Relaxed structures: Cmcm Gd3NbO7(010) on P-1 HfZrO4(001) [baddeleyite (001)]

1 cell of Gd3NbO7(010) on 2 of HfZrO4(001), with [100] along [1-10]; the film is strained by −1.6% and −3.2% in the plane and +1.7% along its normal. The learned potential PET-MAD placed the film on the substrate, for up to three pairs of terminations. DFT then relaxed up to 6 Å on each side of the interface, with the rest of the substrate held and the rest of the film rigid, and the same atoms of each slab alone.

The interface (24 Gd, 16 Hf, 8 Nb, 120 O and 16 Zr atoms), relaxed in r2SCAN+rVV10:
184
Lattice="-5.1058 5.1936 0 -5.1307 -5.1936 0 0 0 57.6" pbc="T T F"
O -7.438 -1.474 6.756
O -2.32 -1.474 6.756
O -5.143 -4.119 7.098
O -5.13 1.075 7.098
Zr -8.68 -0.184 7.652
Zr -3.561 -0.184 7.652
Hf -6.309 -2.714 7.933
Hf -6.297 2.479 7.933
O -4.774 -1.516 8.414
O -4.761 3.677 8.414
O -7.875 1.356 8.821
O -2.757 1.356 8.821
O -7.499 -1.195 9.326
O -2.381 -1.195 9.326
O -5.559 -3.468 9.862
O -5.547 1.725 9.862
Hf -3.865 -2.338 10.237
Hf -3.852 2.856 10.237
Zr -6.73 0.26 10.618
Zr -1.612 0.26 10.618
O -5.064 -0.885 10.982
O -5.051 4.308 10.982
O -8.319 1.36 11.578
O -3.2 1.36 11.578
O -7.856 -1.332 11.888
O -2.737 -1.332 11.888
O -6.02 0.894 12.574
O -0.902 0.894 12.574
Zr -9.411 -0.194 12.849
Zr -4.292 -0.194 12.849
Hf -7.201 -2.783 13.277
Hf -7.189 2.41 13.277
O -5.474 -1.713 13.554
O -5.461 3.48 13.554
O -8.753 1.296 14.257
O -3.635 1.296 14.257
O -8.27 -1.251 14.473
O -3.152 -1.251 14.473
O -6.444 -3.435 15.177
O -6.431 1.758 15.177
Hf -4.716 -2.366 15.454
Hf -4.704 2.828 15.454
Zr -7.612 0.239 15.882
Zr -2.494 0.239 15.882
O -5.885 -0.85 16.157
O -5.872 4.344 16.157
O -4.086 -3.826 16.869
O -4.074 1.368 16.869
O -8.694 -1.334 17.085
O -3.575 -1.334 17.085
O -6.883 0.883 17.797
O -1.764 0.883 17.797
Zr -5.155 -0.206 18.073
Zr -5.142 4.988 18.073
Hf -2.945 -2.794 18.501
Hf -2.933 2.399 18.501
O -6.336 -1.725 18.778
O -6.324 3.469 18.778
O -4.51 -3.909 19.481
O -4.497 1.284 19.481
O -4.014 -1.262 19.697
O -4.002 3.932 19.697
O -7.294 1.747 20.401
O -2.175 1.747 20.401
Hf -5.579 -2.377 20.678
Hf -5.566 2.817 20.678
Zr -8.475 0.228 21.106
Zr -3.357 0.228 21.106
O -6.747 -0.861 21.381
O -1.629 -0.861 21.381
O -4.925 -3.833 22.075
O -4.929 1.354 22.068
O -4.436 3.859 22.313
O -4.428 -1.338 22.386
O -7.706 0.932 23.014
O -2.591 0.914 22.965
Zr -6.038 -0.23 23.321
Zr -0.895 -0.198 23.305
Hf -3.82 2.376 23.681
Hf -3.748 -2.802 23.792
O -7.247 -1.699 24.023
O -2.138 -1.585 24.218
O -5.257 -3.964 24.649
O -5.343 1.268 24.637
O -4.842 3.891 24.939
O -4.946 -1.328 25.068
O -2.927 1.549 25.49
O -8.011 1.673 25.74
Hf -6.529 -2.447 25.941
Hf -6.387 2.881 26.097
Zr -4.156 0.194 26.218
Zr -9.288 0.171 26.307
O -7.665 -1.109 26.845
O -2.669 -0.913 26.986
O -5.601 -3.7 27.212
O -5.248 1.458 27.265
O -5.248 4.049 27.481
Gd -1.451 0.043 28.919
Gd -4.227 2.765 29.02
O -2.819 1.397 29.904
O -5.089 -3.852 30.14
O -2.819 -1.471 30.141
O -7.987 -0.896 30.15
O -5.68 1.484 30.187
O -5.399 4.021 30.512
Nb -9.175 0.116 31.269
Nb -6.725 2.719 31.285
Gd -6.652 -2.626 31.422
Gd -4.06 0.195 31.444
O -7.961 1.426 32.068
O -5.411 -1.173 32.602
O -5.312 -4.196 32.701
O -2.377 -1.28 32.713
O -8.5 -1.017 32.746
O -5.538 1.908 32.74
O -2.84 1.437 32.776
Gd -4.025 -2.572 33.835
Gd -6.79 0.227 33.83
Gd -1.619 0.208 34.245
Gd -4.057 2.646 34.252
O -7.959 1.425 35.274
O -5.393 4.022 35.345
O -5.495 -3.327 35.419
O -7.532 -1.269 35.416
O -3.282 -1.073 35.415
O -5.317 0.987 35.424
O -2.839 1.424 35.976
Nb -6.688 -2.468 36.729
Gd -9.243 0.128 36.732
Nb -4.122 0.126 36.729
Gd -6.677 2.724 36.731
O -5.404 -1.174 37.486
O -5.85 -3.67 38.044
O -7.881 -1.61 38.038
O -2.93 -0.731 38.04
O -4.963 1.327 38.044
O -7.959 1.425 38.116
O -5.394 4.022 38.187
Gd -4.225 -2.378 39.216
Gd -6.585 0.034 39.213
Gd -1.47 0.034 39.605
Gd -4.211 2.817 39.603
O -5.406 -1.171 40.633
O -2.84 1.426 40.703
O -4.979 -3.866 40.775
O -2.765 -1.61 40.782
O -8.048 -0.73 40.777
O -5.835 1.524 40.773
O -5.392 4.021 41.334
Gd -6.69 -2.469 42.09
Nb -9.241 0.128 42.087
Gd -4.124 0.127 42.089
Nb -6.675 2.722 42.088
O -7.957 1.423 42.844
O -5.328 -4.207 43.396
O -2.411 -1.27 43.402
O -8.403 -1.073 43.402
O -5.483 1.865 43.398
O -5.406 -1.171 43.474
O -2.841 1.425 43.545
Gd -4.083 -2.551 44.567
Gd -6.723 0.208 44.572
Gd -1.666 0.214 44.939
Gd -4.013 2.639 44.94
O -7.437 -1.322 46.018
O -3.385 -1.01 46.009
O -7.956 1.428 45.986
O -5.504 -3.383 46.068
O -5.307 1.05 46.071
O -5.393 4.024 46.214
O -2.837 1.426 46.62
Gd -9.276 0.311 47.333
Gd -6.626 2.531 47.337
Nb -6.777 -2.483 47.474
Nb -4.023 0.14 47.472
O -5.401 -1.173 48.069
O -5.717 -3.68 48.639
O -7.943 -1.473 48.618
O -2.86 -0.874 48.611
O -5.085 1.335 48.64
O -7.952 1.422 48.872
Gd -4.27 -2.299 49.666
Gd -6.531 -0.051 49.67
O -5.404 -1.181 50.983

The strained slab of Cmcm Gd3NbO7(010) alone (24 Gd, 8 Nb and 56 O atoms), relaxed in r2SCAN+rVV10:
88
Lattice="-5.1058 5.1936 0 -5.1307 -5.1936 0 0 0 38.4" pbc="T T F"
O -5.483 4.053 7.467
Gd -1.511 -0.012 8.818
Gd -4.348 2.923 8.816
O -2.93 1.456 9.692
O -5.181 -3.819 9.912
O -2.908 -1.456 9.927
O -8.081 -0.827 9.925
O -5.808 1.537 9.91
O -5.481 4.052 10.438
Nb -9.271 0.186 11.08
Nb -6.823 2.725 11.079
Gd -6.815 -2.545 11.213
Gd -4.175 0.266 11.215
O -8.046 1.455 11.913
O -5.493 -1.142 12.377
O -5.386 -4.183 12.497
O -2.453 -1.264 12.511
O -8.531 -1.02 12.51
O -5.598 1.895 12.495
O -2.927 1.456 12.572
Gd -4.117 -2.532 13.628
Gd -6.87 0.248 13.63
Gd -1.712 0.233 14.034
Gd -4.144 2.678 14.034
O -8.047 1.455 15.065
O -5.481 4.052 15.136
O -5.583 -3.297 15.21
O -7.621 -1.239 15.207
O -3.37 -1.043 15.205
O -5.406 1.017 15.215
O -2.927 1.454 15.767
Nb -6.777 -2.438 16.519
Gd -9.331 0.158 16.522
Nb -4.211 0.156 16.52
Gd -6.765 2.754 16.521
O -5.492 -1.144 17.277
O -5.938 -3.64 17.834
O -7.97 -1.58 17.829
O -3.019 -0.701 17.831
O -5.052 1.357 17.834
O -8.047 1.455 17.907
O -5.483 4.052 17.977
Gd -4.313 -2.348 19.006
Gd -6.673 0.064 19.004
Gd -1.559 0.064 19.396
Gd -4.299 2.847 19.393
O -5.494 -1.141 20.423
O -2.928 1.456 20.494
O -5.068 -3.836 20.565
O -2.853 -1.58 20.573
O -8.136 -0.7 20.568
O -5.923 1.554 20.563
O -5.48 4.051 21.125
Gd -6.778 -2.439 21.881
Nb -9.33 0.158 21.878
Gd -4.212 0.157 21.88
Nb -6.764 2.752 21.878
O -8.045 1.453 22.635
O -5.417 -4.177 23.187
O -2.499 -1.24 23.193
O -8.491 -1.043 23.193
O -5.572 1.895 23.189
O -5.494 -1.142 23.265
O -2.93 1.455 23.335
Gd -4.171 -2.521 24.358
Gd -6.812 0.238 24.362
Gd -1.755 0.244 24.73
Gd -4.101 2.669 24.731
O -7.525 -1.292 25.809
O -3.474 -0.98 25.8
O -8.044 1.458 25.776
O -5.593 -3.353 25.858
O -5.395 1.08 25.861
O -5.481 4.054 26.004
O -2.925 1.456 26.41
Gd -9.364 0.341 27.124
Gd -6.714 2.561 27.127
Nb -6.866 -2.453 27.265
Nb -4.112 0.17 27.263
O -5.49 -1.143 27.86
O -5.806 -3.65 28.43
O -8.032 -1.443 28.409
O -2.948 -0.844 28.402
O -5.173 1.365 28.431
O -8.041 1.452 28.663
Gd -4.358 -2.269 29.457
Gd -6.62 -0.021 29.46
O -5.493 -1.151 30.774

The interface (24 Gd, 16 Hf, 8 Nb, 120 O and 16 Zr atoms), relaxed in r2SCAN+rVV10:
184
Lattice="-5.1058 5.1936 0 -5.1307 -5.1936 0 0 0 57.6" pbc="T T F"
O -7.01 -1.061 6.765
O -1.892 -1.061 6.765
O -4.662 -3.581 7.085
O -4.649 1.612 7.085
Hf -3.125 -2.327 7.689
Hf -3.113 2.866 7.689
Zr -5.858 0.219 7.894
Zr -0.74 0.219 7.894
O -4.362 -1.016 8.429
O -4.349 4.178 8.429
O -7.433 1.336 8.825
O -2.315 1.336 8.825
O -7.093 -1.351 9.347
O -1.974 -1.351 9.347
O -5.138 -4.221 9.864
O -5.126 0.973 9.864
Zr -8.574 -0.189 10.258
Zr -3.456 -0.189 10.258
Hf -6.318 -2.779 10.641
Hf -6.305 2.415 10.641
O -4.654 -1.647 11.005
O -4.642 3.546 11.005
O -7.881 1.329 11.592
O -2.763 1.329 11.592
O -7.433 -1.22 11.908
O -2.314 -1.22 11.908
O -5.581 -3.424 12.579
O -5.569 1.769 12.579
Hf -3.854 -2.354 12.857
Hf -3.841 2.839 12.857
Zr -6.75 0.25 13.284
Zr -1.632 0.25 13.284
O -5.022 -0.838 13.56
O -5.01 4.355 13.56
O -8.329 1.379 14.272
O -3.211 1.379 14.272
O -7.831 -1.323 14.488
O -2.713 -1.323 14.488
O -6.02 0.894 15.2
O -0.902 0.894 15.2
Zr -9.411 -0.194 15.475
Zr -4.292 -0.194 15.475
Hf -7.201 -2.783 15.903
Hf -7.189 2.41 15.903
O -5.474 -1.713 16.18
O -5.461 3.48 16.18
O -8.753 1.296 16.884
O -3.635 1.296 16.884
O -8.27 -1.251 17.1
O -3.152 -1.251 17.1
O -6.444 -3.435 17.803
O -6.431 1.758 17.803
Hf -4.716 -2.366 18.081
Hf -4.704 2.828 18.081
Zr -7.612 0.239 18.508
Zr -2.494 0.239 18.508
O -5.885 -0.85 18.784
O -5.872 4.344 18.784
O -4.086 -3.826 19.496
O -4.074 1.368 19.496
O -8.694 -1.334 19.712
O -3.575 -1.334 19.712
O -6.883 0.883 20.424
O -1.764 0.883 20.424
Zr -5.155 -0.206 20.699
Zr -5.142 4.988 20.699
Hf -2.945 -2.794 21.127
Hf -2.933 2.399 21.127
O -6.336 -1.725 21.404
O -6.324 3.469 21.404
O -4.495 -3.917 22.102
O -4.497 1.29 22.08
O -4.017 -1.253 22.296
O -3.997 3.928 22.385
O -2.155 1.735 22.991
O -7.293 1.711 23.063
Hf -5.571 -2.387 23.304
Hf -5.591 2.825 23.318
Zr -3.361 0.235 23.667
Zr -8.439 0.196 23.825
O -1.627 -0.825 23.974
O -6.811 -1.019 24.203
O -4.955 1.285 24.628
O -4.888 -3.809 24.706
O -4.335 -1.302 24.86
O -4.517 3.832 25.055
O -2.522 1.052 25.603
O -7.715 0.805 25.799
Zr -0.99 -0.203 25.953
Zr -5.925 -0.19 26.055
Hf -3.777 -2.716 26.262
Hf -3.867 2.308 26.298
O -2.089 -1.67 26.656
O -5.193 -1.683 27.228
O -5.104 1.175 27.25
O -5.007 -4.346 27.372
O -7.914 -1.729 27.45
Gd -6.173 -2.788 28.948
Gd -8.812 -0.218 29.007
O -2.357 0.75 30.049
O -7.565 1.424 29.99
O -4.639 -1.585 30.13
O -7.46 -1.504 30.126
O -5.199 3.753 30.088
O -4.964 -4.1 30.522
Nb -3.586 -2.827 31.213
Nb -1.183 -0.195 31.207
Gd -6.154 -0.4 31.53
Gd -3.672 2.536 31.492
O -2.369 -1.526 32.036
O -7.952 1.18 32.647
O -4.813 -1.954 32.704
O -1.852 0.941 32.677
O -4.905 1.077 32.663
O -5.022 4.088 32.677
O -7.487 -1.541 32.861
Gd -3.518 -0.329 33.832
Gd -6.31 2.472 33.823
Gd -8.716 -0.3 34.231
Gd -6.258 -2.749 34.256
O -4.928 -4.123 35.343
O -2.363 -1.526 35.272
O -5.005 -1.085 35.416
O -7.043 0.973 35.414
O -2.792 1.169 35.412
O -4.828 3.229 35.421
O -7.48 -1.528 35.973
Gd -3.647 -2.824 36.729
Nb -6.199 -0.226 36.726
Gd -1.081 -0.228 36.728
Nb -3.633 2.368 36.727
O -4.914 1.068 37.483
O -5.36 -1.428 38.041
O -7.392 0.632 38.035
O -2.441 1.511 38.037
O -4.474 3.569 38.041
O -2.363 -1.526 38.113
O -4.929 -4.123 38.184
Gd -3.736 -0.136 39.213
Gd -6.095 2.276 39.21
Gd -6.111 -2.917 39.602
Gd -8.852 -0.135 39.6
O -4.916 1.071 40.63
O -7.481 -1.526 40.701
O -4.49 -1.624 40.772
O -2.275 0.632 40.779
O -7.558 1.512 40.774
O -5.345 3.766 40.77
O -4.927 -4.124 41.331
Nb -3.646 -2.823 42.084
Gd -6.2 -0.227 42.087
Nb -1.08 -0.229 42.085
Gd -3.634 2.369 42.086
O -2.361 -1.529 42.841
O -4.839 -1.964 43.394
O -1.921 0.973 43.399
O -7.913 1.169 43.399
O -4.994 4.107 43.395
O -7.482 -1.526 43.542
O -4.916 1.071 43.471
Gd -3.593 -0.309 44.564
Gd -6.234 2.45 44.569
Gd -6.307 -2.738 44.936
Gd -8.654 -0.313 44.937
O -2.361 -1.523 45.983
O -6.947 0.92 46.015
O -2.896 1.232 46.006
O -5.015 -1.141 46.065
O -4.817 3.292 46.068
O -4.929 -4.121 46.211
O -7.478 -1.525 46.617
Gd -3.681 -2.64 47.33
Gd -1.03 -0.42 47.334
Nb -6.288 -0.241 47.471
Nb -3.534 2.382 47.469
O -4.912 1.07 48.066
O -5.228 -1.438 48.636
O -7.454 0.769 48.615
O -2.37 1.369 48.608
O -4.595 3.577 48.637
O -2.357 -1.529 48.869
Gd -3.78 -0.057 49.663
Gd -6.042 2.191 49.667
O -4.915 1.061 50.98
